Relaxed structures from a DFT study of interstitial H near the interface of amorphous Al2O3 on β-Ga2O3(-201)

They can include metastable forms and reference structures, such as a clean host or a free molecule. Learned potentials proposed many of the starting structures, and made any amorphous part.

A periodic cell (Al48Ga60HO162, charge -1), relaxed in r2SCAN:
271
Lattice="10.5862 0 0 0.3246 10.5813 0 0 0 25.3893" pbc="T T T"
Al 0.447 9.956 0.022
Ga 5.937 8.709 0.091
Ga 3.655 6.685 0.189
Ga 9.864 2.272 0.341
Ga 7.819 0.155 0.427
Ga 1.669 4.262 0.429
O 3.356 4.88 0.828
O 5.428 6.962 0.77
O 7.573 9.089 1.031
O 0.967 2.699 1.095
O 0.37 5.537 1.076
O 4.741 9.959 1.116
O 9.577 0.487 1.192
O 3.858 1.923 1.243
O 6.189 4.036 1.179
O 8.363 6.147 1.166
O 6.637 1.441 1.281
O 2.596 7.7 1.29
O 10.471 8.504 1.317
O 1.832 10.443 1.319
O 8.793 3.394 1.413
Ga 6.434 5.904 2.006
Ga 4.323 3.778 2.081
Ga 2.064 1.616 2.227
Ga 1.024 7.194 2.241
Ga 8.671 8.037 2.172
Ga 3.202 9.285 2.16
Ga 5.057 0.796 2.408
Ga 7.256 2.908 2.494
Ga 9.369 4.955 2.472
Ga 10.832 10.12 2.628
O 4.928 5.323 3.129
O 2.757 3.219 3.171
O 7.107 7.369 3.152
O 3.306 0.395 3.301
O 5.492 2.532 3.34
O 9.881 6.723 3.26
O 7.663 4.643 3.368
O 2.058 6.041 3.433
O 4.274 8.198 3.424
O 1.478 8.841 3.41
O 0.621 1.085 3.492
O 9.245 9.453 3.454
O 6.442 10.265 3.517
O 8.317 1.774 3.609
O 10.511 3.939 3.573
Ga 3.772 6.505 3.953
Ga 5.977 8.542 4.012
Ga 10.003 2.272 4.149
Ga 1.651 4.365 4.07
Ga 7.784 0.107 4.155
Ga 9.756 6.886 5.13
Ga 3.196 0.526 5.154
Ga 5.379 2.651 5.196
Ga 7.565 4.771 5.213
Ga 1.383 8.959 5.249
O 4.896 0.962 5.723
O 9.27 5.212 5.734
O 0.852 7.282 5.742
O 7.076 3.084 5.757
O 3.07 9.437 5.753
O 4.227 3.846 5.942
O 1.497 4.49 5.937
O 6.412 5.967 5.945
O 3.668 6.608 5.864
O 8.611 8.06 5.948
O 5.866 8.712 5.898
O 7.691 0.262 5.998
O 2.066 1.721 5.966
O 9.876 2.394 5.999
O 10.796 10.171 5.982
Ga 4.859 5.385 6.944
Ga 4.106 8.354 6.939
Ga 0.51 1.138 6.988
Ga 8.113 2.029 7.015
Ga 2.686 3.255 6.977
Ga 10.297 4.145 6.989
Ga 1.907 6.235 6.955
Ga 7.059 7.491 6.959
Ga 9.239 9.591 6.988
Ga 6.261 10.485 6.975
O 9.326 0.779 8.005
O 6.556 1.444 8.006
O 0.929 2.902 7.996
O 8.741 3.572 8.012
O 3.115 5.025 7.985
O 0.359 5.661 8.004
O 5.286 7.126 7.973
O 2.536 7.781 7.953
O 7.468 9.231 7.99
O 4.725 9.89 7.978
O 1.554 0.063 8.21
O 3.736 2.19 8.203
O 5.904 4.319 8.204
O 8.096 6.421 8.207
O 10.282 8.522 8.213
Ga 3.251 0.506 8.762
Ga 5.416 2.647 8.792
Ga 7.587 4.76 8.804
Ga 9.787 6.848 8.791
Ga 1.393 8.961 8.772
Ga 5.189 7.254 9.843
Ga 9.215 0.91 9.867
Ga 0.81 3.041 9.86
Ga 2.999 5.152 9.859
Ga 7.364 9.365 9.857
O 0.332 1.349 10.398
O 2.516 3.464 10.394
O 4.696 5.582 10.421
O 6.886 7.678 10.406
O 9.06 9.802 10.405
O 5.882 -0.001 10.599
O 3.141 0.638 10.619
O 8.057 2.115 10.625
O 10.235 4.238 10.621
O 1.841 6.341 10.648
O 4.022 8.444 10.601
O 1.272 9.088 10.627
O 5.317 2.774 10.65
O 7.493 4.885 10.666
O 9.682 6.986 10.652
Ga 1.374 0.278 11.632
Ga 4.663 9.987 11.621
Ga 6.507 1.528 11.652
Ga 3.555 2.412 11.663
Ga 8.692 3.652 11.663
Ga 5.723 4.524 11.705
Ga 0.28 5.761 11.683
Ga 7.913 6.629 11.703
Ga 2.474 7.873 11.655
Ga 10.102 8.734 11.662
O 2.007 1.809 12.627
O 10.727 10.282 12.622
O 4.759 1.175 12.702
O 6.954 3.287 12.736
O 4.148 3.961 12.653
O 6.347 6.063 12.68
O 8.544 8.175 12.655
O 2.898 9.606 12.656
O 7.555 0.444 12.832
O 9.749 2.568 12.822
O 1.328 4.671 12.842
O 9.142 5.407 12.758
O 0.696 7.526 12.768
O 5.718 8.905 12.797
O 3.489 6.838 12.92
Ga 9.251 0.895 13.371
Ga 0.851 2.996 13.405
Ga 5.187 7.27 13.441
Ga 7.388 9.354 13.421
Ga 2.992 5.152 13.461
Al 2.828 9.723 14.436
Al 4.687 1.208 14.517
Al 6.919 3.364 14.546
Al 9.166 5.478 14.589
Al 0.571 7.635 14.589
O 4.493 10.143 14.895
O 6.318 1.739 14.999
O 8.584 3.855 15.05
O 1.343 0.243 15.141
O 0.216 5.958 15.094
O 2.18 8.213 15.111
O 9.139 0.978 15.201
O 0.775 2.91 15.229
O 5.702 4.525 15.193
O 3.551 2.321 15.322
O 2.915 5.054 15.266
O 8.053 6.675 15.284
O 5.384 7.365 15.266
O 7.291 9.496 15.255
O 10.014 8.759 15.397
Al 6.473 6.08 15.906
Al 1.9 1.706 16.032
Al 7.306 0.66 16.143
Al 4.095 3.89 16.096
Al 9.677 2.699 16.218
Al 5.579 9.045 16.155
Al 10.546 10.349 16.209
Al 1.378 5.127 16.439
Al 8.49 8.29 16.427
Al 2.384 8.249 16.913
O 7.989 2.264 17.028
O 5.639 0.068 17.113
O 0.19 1.335 17.149
O 4.005 8.927 17.136
O 10.49 4.159 17.179
O 8.74 10.201 17.248
O 1.533 6.745 17.328
O 6.785 8.03 17.309
O 2.654 4.126 17.413
O 6.987 5.238 17.358
O 1.102 9.407 17.444
O 2.697 1.036 17.525
O 5.115 3.544 17.654
O 9.349 7.188 17.684
Al 7.008 3.419 18.065
Al 4.385 10.577 18.068
Al 1.238 0.343 18.303
Al 8.251 5.939 18.347
Al 3.808 4.081 18.721
Al 0.362 7.419 18.696
Al 7.745 0.519 18.837
Al 10.219 4.099 18.912
O 8.476 4.251 18.973
Al 6.629 8.227 19.09
O 6.694 1.984 19.167
H 3.231 9.826 19.167
O 10.676 5.741 19.55
O 4.629 0.527 19.733
O 4.156 5.54 19.652
O 7.498 6.774 19.701
O 2.025 7.802 19.662
O 4.952 8.269 19.699
O 7.532 9.59 19.693
O 0.428 2.892 19.891
O 10.273 8.589 19.91
O 1.01 0.218 19.974
O 9.033 0.693 19.965
O 3.482 2.94 20.026
Al 3.584 7.157 20.086
Al 5.309 2.097 20.313
Al 4.267 9.748 20.626
Al 1.923 3.061 20.824
Al 1.181 9.117 20.85
Al 10.447 1.296 20.896
Al 9.021 9.591 20.859
O 5.832 3.761 21
Al 5 5.313 21.334
Al 0.305 5.821 21.297
Al 7.961 6.481 21.383
O 1.644 4.662 21.672
O 2.824 9.437 21.742
O 9.216 5.231 21.844
O 4.028 6.857 21.789
O 8.627 8.012 21.904
O 5.46 1.546 22.033
O 1.532 1.833 21.967
O 0.849 7.318 22.019
O 5.381 9.369 22.045
O 10.539 10.234 21.95
O 6.367 6.282 22.052
O 9.435 2.21 22.26
O 8.085 10.469 22.374
Al 6.08 0.051 22.723
Al 5.604 3.181 22.799
O 4.274 4.436 22.784
Al 5.418 7.689 22.767
Al 8.868 3.751 22.912
Al 9.212 0.637 23.214
Al 2.625 4.78 23.163
O 7.182 3.75 23.541
Al 3.076 9.428 23.511
Al 8.579 8.347 23.632
Al 1.706 1.734 23.679
Al 0.935 7.388 23.74
O 6.865 8.02 23.946
O 3.022 0.546 24.098
O 2.044 3.421 24.154
O 2.149 6.138 24.23
O 9.815 7.075 24.249
O 4.221 8.162 24.178
O 1.505 8.966 24.265
O 0.21 1.046 24.374
O 5.244 2.466 24.449
O 9.746 4.16 24.422
O 9.391 9.742 24.431
O 6.135 10.516 24.495
O 8.229 1.681 24.692
Al 4.454 1.004 25.129
Al 6.806 2.895 25.168
Al 9.556 5.683 25.291

A periodic cell (Al48Ga60HO162, net moment 1 μB), relaxed in r2SCAN:
271
Lattice="10.5862 0 0 0.3246 10.5813 0 0 0 25.3893" pbc="T T T"
Al 0.464 9.934 0.03
Ga 5.972 8.677 0.125
Ga 3.679 6.653 0.22
Ga 9.879 2.254 0.346
Ga 7.832 0.139 0.424
Ga 1.692 4.227 0.454
O 3.38 4.851 0.83
O 5.449 6.936 0.787
O 7.606 9.071 1.039
O 0.982 2.667 1.097
O 0.4 5.51 1.078
O 4.764 9.945 1.107
O 9.595 0.464 1.181
O 3.882 1.904 1.244
O 6.206 4.013 1.166
O 8.389 6.129 1.167
O 6.653 1.427 1.27
O 2.612 7.686 1.289
O 10.49 8.486 1.314
O 1.851 10.424 1.318
O 8.815 3.38 1.415
Ga 6.459 5.878 2.024
Ga 4.344 3.755 2.092
Ga 2.08 1.594 2.235
Ga 1.042 7.179 2.25
Ga 8.694 8.018 2.187
Ga 3.216 9.269 2.171
Ga 5.072 0.784 2.421
Ga 7.274 2.891 2.487
Ga 9.385 4.939 2.483
Ga 10.846 10.105 2.632
O 4.943 5.302 3.135
O 2.768 3.202 3.169
O 7.124 7.353 3.159
O 3.321 0.377 3.302
O 5.508 2.518 3.339
O 9.898 6.709 3.264
O 7.67 4.631 3.363
O 2.077 6.023 3.432
O 4.292 8.18 3.421
O 1.493 8.825 3.412
O 0.633 1.068 3.494
O 9.262 9.439 3.459
O 6.459 10.247 3.514
O 8.331 1.757 3.603
O 10.526 3.922 3.575
Ga 3.788 6.489 3.962
Ga 5.991 8.527 4.02
Ga 1.665 4.35 4.076
Ga 7.798 0.093 4.16
Ga 10.014 2.257 4.154
Ga 9.759 6.879 5.136
Ga 3.198 0.518 5.159
Ga 5.382 2.644 5.198
Ga 7.564 4.765 5.212
Ga 1.386 8.951 5.253
O 4.9 0.954 5.721
O 9.27 5.203 5.731
O 0.855 7.274 5.744
O 7.08 3.077 5.754
O 3.073 9.428 5.754
O 4.228 3.839 5.942
O 1.499 4.483 5.94
O 6.413 5.96 5.947
O 3.671 6.601 5.869
O 5.868 8.705 5.902
O 7.692 0.255 6
O 2.067 1.713 5.967
O 9.877 2.386 6.001
O 8.612 8.053 5.95
O 10.797 10.164 5.984
Ga 4.858 5.378 6.947
Ga 4.105 8.347 6.944
Ga 0.509 1.131 6.99
Ga 8.112 2.023 7.016
Ga 2.686 3.249 6.979
Ga 10.296 4.139 6.99
Ga 1.906 6.229 6.959
Ga 7.059 7.486 6.963
Ga 9.239 9.585 6.99
Ga 6.261 10.479 6.977
O 9.323 0.773 8.007
O 6.553 1.44 8.009
O 0.925 2.897 7.998
O 8.738 3.568 8.017
O 3.113 5.019 7.989
O 0.357 5.655 8.008
O 5.284 7.121 7.978
O 2.534 7.775 7.96
O 7.466 9.225 7.992
O 4.723 9.886 7.983
O 1.549 0.06 8.218
O 3.73 2.186 8.209
O 5.899 4.316 8.211
O 8.091 6.42 8.215
O 10.277 8.519 8.22
Ga 3.247 0.501 8.764
Ga 5.411 2.642 8.791
Ga 7.583 4.757 8.805
Ga 9.785 6.844 8.794
Ga 1.389 8.956 8.774
Ga 5.176 7.253 9.844
Ga 9.203 0.909 9.863
Ga 0.795 3.043 9.857
Ga 2.986 5.151 9.858
Ga 7.354 9.362 9.855
O 0.314 1.355 10.409
O 2.497 3.467 10.405
O 4.678 5.585 10.433
O 6.868 7.683 10.422
O 9.045 9.806 10.415
O 3.126 0.638 10.624
O 8.044 2.112 10.628
O 10.22 4.239 10.626
O 4.009 8.442 10.611
O 1.26 9.09 10.633
O 6.191 10.573 10.604
O 5.301 2.772 10.654
O 7.476 4.891 10.671
O 1.831 6.34 10.657
O 9.672 6.989 10.659
Ga 1.359 0.279 11.629
Ga 6.488 1.526 11.642
Ga 4.647 9.984 11.621
Ga 3.538 2.409 11.661
Ga 8.673 3.655 11.655
Ga 5.705 4.528 11.706
Ga 0.264 5.764 11.681
Ga 7.895 6.63 11.708
Ga 2.46 7.873 11.657
Ga 10.089 8.735 11.664
O 1.991 1.808 12.641
O 10.711 10.284 12.631
O 4.738 1.168 12.708
O 6.937 3.294 12.732
O 4.135 3.955 12.664
O 6.329 6.066 12.704
O 8.533 8.173 12.665
O 2.879 9.61 12.666
O 7.525 0.447 12.834
O 9.721 2.582 12.834
O 1.303 4.68 12.85
O 9.122 5.413 12.768
O 0.689 7.534 12.78
O 5.688 8.912 12.827
O 3.467 6.848 12.941
Ga 9.223 0.902 13.349
Ga 0.829 3.002 13.395
Ga 2.974 5.153 13.449
Ga 7.371 9.352 13.413
Ga 5.164 7.273 13.461
Al 2.792 9.733 14.437
Al 4.673 1.202 14.511
Al 6.894 3.374 14.529
Al 9.138 5.493 14.591
Al 0.562 7.641 14.593
O 4.453 10.145 14.935
O 6.3 1.755 14.993
O 1.3 0.251 15.148
O 8.549 3.871 15.071
O 0.189 5.971 15.108
O 9.09 0.986 15.186
O 0.747 2.931 15.228
O 5.675 4.525 15.2
O 2.164 8.234 15.156
O 3.532 2.303 15.345
O 2.893 5.054 15.258
O 8.015 6.678 15.308
O 5.336 7.371 15.307
O 7.267 9.491 15.253
O 9.988 8.756 15.393
Al 6.436 6.069 15.914
Al 1.865 1.722 16.015
Al 7.306 0.674 16.115
Al 4.08 3.89 16.082
Al 9.639 2.731 16.216
Al 5.562 9.051 16.162
Al 10.502 10.355 16.171
Al 1.352 5.141 16.423
Al 8.459 8.296 16.421
Al 2.343 8.298 16.962
O 5.642 0.127 17.057
O 0.11 1.372 17.127
O 7.969 2.257 17.064
O 10.47 4.176 17.193
O 8.724 10.202 17.234
O 1.506 6.765 17.345
O 6.748 8.08 17.335
O 3.949 9.042 17.255
O 2.644 4.124 17.384
O 6.932 5.246 17.386
O 2.607 1.028 17.549
O 1.038 9.444 17.455
O 5.084 3.518 17.662
O 9.307 7.193 17.698
Al 4.095 0.135 17.92
Al 6.962 3.402 18.088
Al 1.079 0.418 18.288
Al 8.207 5.94 18.362
Al 3.783 4.108 18.722
Al 0.321 7.43 18.682
Al 7.793 0.535 18.82
Al 10.197 4.092 18.925
O 8.447 4.248 18.989
Al 6.625 8.267 19.11
O 6.618 1.907 19.165
H 1.949 4.874 19.287
O 4.232 5.56 19.64
O 10.651 5.757 19.571
O 2.102 7.883 19.627
O 4.369 0.433 19.668
O 7.478 6.802 19.721
O 4.922 8.338 19.71
O 7.543 9.628 19.706
O 9.141 0.683 19.894
O 0.441 2.859 19.866
O 10.299 8.583 19.923
O 1.167 0.16 19.958
O 3.5 2.924 20.011
Al 3.619 7.161 20.105
Al 5.214 2.057 20.285
Al 1.933 3.087 20.806
Al 4.409 9.705 20.799
Al 10.529 1.27 20.907
Al 1.23 9.092 20.856
Al 9.054 9.601 20.868
O 5.825 3.705 20.985
Al 5.038 5.284 21.338
Al 0.308 5.824 21.325
Al 7.981 6.49 21.396
O 1.634 4.655 21.705
O 4.086 6.846 21.794
O 2.911 9.417 21.773
O 1.574 1.834 21.948
O 9.228 5.232 21.851
O 8.645 8.024 21.927
O 10.601 10.235 21.925
O 5.394 1.461 21.984
O 0.898 7.327 22.009
O 6.407 6.23 22.083
O 5.541 9.304 22.088
O 9.491 2.202 22.244
O 8.142 10.539 22.324
Al 6.157 0.056 22.752
Al 5.605 3.124 22.771
O 4.284 4.397 22.764
Al 5.479 7.631 22.828
Al 8.886 3.727 22.906
Al 9.26 0.638 23.218
Al 2.645 4.748 23.184
O 7.189 3.695 23.505
Al 3.103 9.402 23.562
Al 1.738 1.714 23.672
Al 0.979 7.364 23.744
Al 8.626 8.282 23.677
O 6.917 7.955 23.995
O 3.053 0.523 24.103
O 2.065 3.395 24.166
O 2.194 6.126 24.225
O 9.865 7.03 24.246
O 4.265 8.146 24.19
O 1.527 8.946 24.27
O 0.239 1.022 24.361
O 5.268 2.41 24.418
O 9.754 4.133 24.418
O 9.414 9.718 24.407
O 6.196 10.488 24.508
O 8.258 1.662 24.684
Al 4.486 0.963 25.15
Al 6.818 2.872 25.156
Al 9.583 5.647 25.303

A periodic cell (Al48Ga60HO162, charge +1), relaxed in r2SCAN:
271
Lattice="10.5862 0 0 0.3246 10.5813 0 0 0 25.3893" pbc="T T T"
Al 0.47 9.947 0.033
Ga 5.977 8.693 0.144
Ga 3.687 6.664 0.226
Ga 7.835 0.155 0.424
Ga 9.888 2.26 0.356
Ga 1.697 4.242 0.445
O 3.386 4.861 0.822
O 5.456 6.947 0.788
O 7.616 9.086 1.044
O 0.996 2.676 1.086
O 0.41 5.524 1.075
O 4.772 9.959 1.111
O 9.6 0.476 1.18
O 3.89 1.918 1.245
O 6.211 4.026 1.169
O 8.397 6.141 1.166
O 6.66 1.442 1.269
O 2.615 7.698 1.285
O 10.495 8.497 1.311
O 1.857 10.434 1.316
O 8.814 3.391 1.406
Ga 6.461 5.885 2.026
Ga 4.346 3.764 2.092
Ga 2.084 1.603 2.236
Ga 1.046 7.186 2.246
Ga 8.698 8.026 2.191
Ga 3.219 9.277 2.171
Ga 5.076 0.792 2.425
Ga 7.276 2.898 2.49
Ga 9.387 4.947 2.48
Ga 10.85 10.111 2.634
O 4.945 5.308 3.134
O 2.771 3.21 3.168
O 7.128 7.358 3.158
O 3.323 0.382 3.302
O 5.512 2.521 3.342
O 9.903 6.713 3.263
O 7.675 4.634 3.365
O 2.078 6.029 3.433
O 4.292 8.185 3.424
O 1.497 8.829 3.41
O 0.637 1.076 3.491
O 9.268 9.445 3.46
O 6.46 10.252 3.518
O 8.333 1.763 3.605
O 10.527 3.927 3.572
Ga 3.79 6.492 3.962
Ga 5.993 8.53 4.018
Ga 1.665 4.356 4.073
Ga 7.801 0.098 4.158
Ga 10.017 2.262 4.153
Ga 9.763 6.867 5.133
Ga 3.2 0.505 5.158
Ga 5.385 2.633 5.2
Ga 7.569 4.754 5.212
Ga 1.39 8.938 5.249
O 4.898 0.946 5.73
O 9.272 5.194 5.738
O 7.08 3.07 5.764
O 0.856 7.264 5.751
O 3.073 9.418 5.762
O 1.501 4.473 5.942
O 3.672 6.589 5.873
O 8.614 8.039 5.947
O 5.866 8.693 5.905
O 7.691 0.247 6.001
O 2.07 1.698 5.972
O 9.879 2.377 6.004
O 4.23 3.824 5.951
O 6.415 5.944 5.952
O 10.799 10.15 5.981
Ga 4.858 5.364 6.944
Ga 4.105 8.331 6.945
Ga 0.51 1.115 6.981
Ga 8.11 2.01 7.017
Ga 2.686 3.233 6.976
Ga 10.297 4.125 6.99
Ga 1.907 6.214 6.961
Ga 7.06 7.471 6.954
Ga 9.24 9.57 6.978
Ga 6.259 10.465 6.976
O 9.323 0.755 8.001
O 6.551 1.425 8.019
O 0.927 2.88 8
O 8.742 3.551 8.026
O 3.111 5 7.999
O 0.36 5.637 8.018
O 5.282 7.098 7.983
O 2.537 7.755 7.969
O 7.465 9.207 7.987
O 4.724 9.866 7.992
O 1.541 0.047 8.225
O 3.72 2.176 8.226
O 5.89 4.306 8.226
O 8.087 6.41 8.22
O 10.271 8.508 8.225
Ga 3.243 0.483 8.756
Ga 5.405 2.628 8.793
Ga 7.58 4.743 8.795
Ga 9.784 6.829 8.785
Ga 1.387 8.938 8.767
Ga 9.202 0.872 9.848
Ga 5.179 7.204 9.843
Ga 7.352 9.325 9.84
Ga 0.801 3.004 9.851
Ga 2.982 5.114 9.861
O 0.305 1.325 10.419
O 2.491 3.44 10.441
O 6.863 7.653 10.43
O 9.034 9.778 10.425
O 4.666 5.548 10.466
O 3.122 0.593 10.624
O 8.037 2.071 10.616
O 4.01 8.371 10.644
O 1.262 9.05 10.632
O 6.186 10.528 10.601
O 5.283 2.749 10.671
O 10.239 4.197 10.652
O 7.478 4.863 10.668
O 1.835 6.292 10.69
O 9.675 6.956 10.659
Ga 1.358 0.229 11.61
Ga 6.484 1.481 11.616
Ga 8.668 3.615 11.623
Ga 10.087 8.698 11.645
Ga 4.645 9.931 11.604
Ga 3.533 2.372 11.674
Ga 5.689 4.493 11.722
Ga 0.265 5.729 11.688
Ga 7.894 6.595 11.694
Ga 2.457 7.819 11.677
O 1.986 1.756 12.645
O 10.711 10.239 12.632
O 4.739 1.118 12.694
O 6.941 3.254 12.708
O 4.124 3.913 12.749
O 6.33 6.029 12.71
O 8.537 8.13 12.676
O 2.879 9.556 12.66
O 7.503 0.413 12.844
O 9.694 2.543 12.83
O 9.121 5.388 12.765
O 0.688 7.508 12.782
O 5.675 8.868 12.841
O 1.289 4.657 12.918
O 3.438 6.786 13.037
Ga 9.213 0.852 13.328
Ga 0.808 2.952 13.36
Ga 7.365 9.306 13.405
Ga 5.162 7.225 13.471
Ga 2.944 5.096 13.551
Al 2.795 9.677 14.418
Al 4.69 1.129 14.478
Al 6.95 3.328 14.483
Al 9.124 5.478 14.57
Al 0.544 7.658 14.578
O 4.45 10.094 14.934
O 6.289 1.746 14.998
O 1.286 0.183 15.126
O 8.57 3.845 15.056
O 5.746 4.506 15.144
O 10.759 5.98 15.092
O 9.069 0.96 15.172
O 0.747 2.868 15.2
O 2.154 8.202 15.169
O 3.537 2.241 15.287
O 8.013 6.641 15.342
O 5.323 7.323 15.332
O 7.251 9.457 15.256
O 9.969 8.742 15.402
O 2.853 4.884 15.454
Al 1.856 1.645 15.939
Al 4.249 3.789 15.886
Al 6.441 6.048 15.95
Al 7.296 0.643 16.103
Al 9.649 2.696 16.179
Al 5.542 9.024 16.173
Al 10.473 10.339 16.18
Al 1.222 5.207 16.414
Al 8.438 8.284 16.422
Al 2.316 8.342 16.973
O 5.635 0.118 17.051
O 0.09 1.363 17.102
O 7.991 2.24 17.06
O 10.44 4.169 17.136
O 8.709 10.19 17.231
O 1.422 6.835 17.321
O 6.728 8.048 17.349
O 3.927 9.063 17.266
O 6.908 5.18 17.432
O 2.593 1.071 17.522
O 4.825 3.577 17.539
O 1.014 9.473 17.468
O 9.279 7.197 17.709
Al 4.085 0.16 17.917
Al 7.112 3.403 18.124
O 2.249 4.612 18.069
Al 1.061 0.457 18.288
H 2.065 5.514 18.396
Al 8.197 5.946 18.388
Al 0.276 7.481 18.693
Al 7.79 0.546 18.807
Al 3.814 4.194 18.796
Al 10.281 4.121 18.897
O 8.52 4.26 18.991
O 6.59 1.961 19.121
Al 6.621 8.283 19.129
O 10.695 5.784 19.546
O 2.104 7.89 19.615
O 4.367 0.477 19.66
O 4.258 5.629 19.689
O 7.475 6.812 19.738
O 4.924 8.386 19.727
O 7.537 9.656 19.702
O 0.482 2.87 19.843
O 9.136 0.725 19.877
O 10.287 8.622 19.929
O 1.171 0.181 19.952
O 3.515 2.964 20.016
Al 3.628 7.225 20.168
Al 5.212 2.093 20.293
Al 1.95 3.082 20.82
Al 4.426 9.761 20.814
Al 10.528 1.295 20.907
Al 1.229 9.117 20.864
Al 9.047 9.64 20.887
O 5.838 3.742 20.97
Al 0.333 5.843 21.304
Al 5.063 5.327 21.371
Al 7.999 6.521 21.418
O 1.679 4.682 21.653
O 9.252 5.26 21.836
O 4.103 6.883 21.839
O 2.922 9.436 21.766
O 8.646 8.064 21.936
O 10.6 10.264 21.915
O 5.402 1.49 21.977
O 1.583 1.837 21.952
O 0.908 7.352 21.996
O 6.426 6.265 22.105
O 5.554 9.342 22.098
O 9.507 2.232 22.234
O 7.823 0.009 22.312
Al 6.169 0.091 22.766
Al 5.62 3.148 22.777
O 4.3 4.417 22.765
Al 8.903 3.754 22.905
Al 5.497 7.67 22.856
Al 9.266 0.671 23.227
Al 2.658 4.772 23.171
O 7.204 3.718 23.497
Al 3.112 9.423 23.568
Al 1.746 1.732 23.681
Al 0.988 7.384 23.736
Al 8.636 8.299 23.695
O 6.928 7.982 24.01
O 3.067 0.546 24.101
O 2.065 3.421 24.147
O 2.203 6.147 24.209
O 9.876 7.048 24.24
O 4.278 8.181 24.205
O 1.531 8.967 24.259
O 0.245 1.038 24.359
O 5.286 2.429 24.415
O 9.767 4.161 24.41
O 9.419 9.742 24.402
O 6.214 10.513 24.517
O 8.27 1.681 24.679
Al 4.5 0.984 25.155
Al 6.836 2.894 25.16
Al 9.595 5.667 25.304
